Relaxed crystal structures

Zr8Te (P-6m2), relaxed in r2SCAN:
{"group": "P-6m2", "cell": {"a": 5.129, "c": 9.097}, "sites": [["Zr", "1a", 0, 0, 0], ["Zr", "1d", "1/3", "2/3", 0.5], ["Zr", "2g", 0, 0, 0.3442], ["Zr", "2h", "1/3", "2/3", 0.1609], ["Zr", "2i", "2/3", "1/3", 0.325], ["Te", "1e", "2/3", "1/3", 0]]}

Zr3Te (Amm2), relaxed in r2SCAN:
{"group": "Amm2", "cell": {"a": 3.68, "b": 3.66, "c": 14.53}, "sites": [["Zr", "2a", 0, 0, 0], ["Zr", "2b", 0.5, 0, 0.6233], ["Zr", "2a", 0, 0, 0.2462], ["Te", "2b", 0.5, 0, 0.8394]]}

Zr3Te (Amm2), relaxed in PBEsol:
{"group": "Amm2", "cell": {"a": 3.68, "b": 3.578, "c": 14.176}, "sites": [["Zr", "2a", 0, 0, 0], ["Zr", "2b", 0.5, 0, 0.6225], ["Zr", "2a", 0, 0, 0.2456], ["Te", "2b", 0.5, 0, 0.8406]]}

ZrSb (P63/mmc), relaxed in r2SCAN:
{"group": "P6_3/mmc", "cell": {"a": 4.176, "c": 6.77}, "sites": [["Zr", "2a", 0, 0, 0], ["Sb", "2c", "1/3", "2/3", 0.25]]}

Zr2Te (P-62m), relaxed in r2SCAN:
{"group": "P-62m", "cell": {"a": 7.868, "c": 3.794}, "sites": [["Zr", "3f", 0.2643, 0, 0], ["Zr", "3g", 0.5939, 0, 0.5], ["Te", "2c", "1/3", "2/3", 0], ["Te", "1b", 0, 0, 0.5]]}

Zr9Te8 (Imm2), relaxed in r2SCAN:
{"group": "Imm2", "cell": {"a": 3.859, "b": 3.776, "c": 57.005}, "sites": [["Zr", "2a", 0, 0, 0.5], ["Zr", "2a", 0, 0, 0.0326], ["Zr", "2b", 0, 0.5, 0.0908], ["Zr", "2a", 0, 0, 0.1488], ["Zr", "2b", 0, 0.5, 0.2069], ["Zr", "2a", 0, 0, 0.265], ["Zr", "2b", 0, 0.5, 0.3232], ["Zr", "2a", 0, 0, 0.3814], ["Zr", "2b", 0, 0.5, 0.4395], ["Te", "2a", 0, 0, 0.5526], ["Te", "2b", 0, 0.5, 0.6102], ["Te", "2a", 0, 0, 0.6683], ["Te", "2b", 0, 0.5, 0.7264], ["Te", "2a", 0, 0, 0.7846], ["Te", "2b", 0, 0.5, 0.8428], ["Te", "2a", 0, 0, 0.9011], ["Te", "2b", 0, 0.5, 0.9606]]}
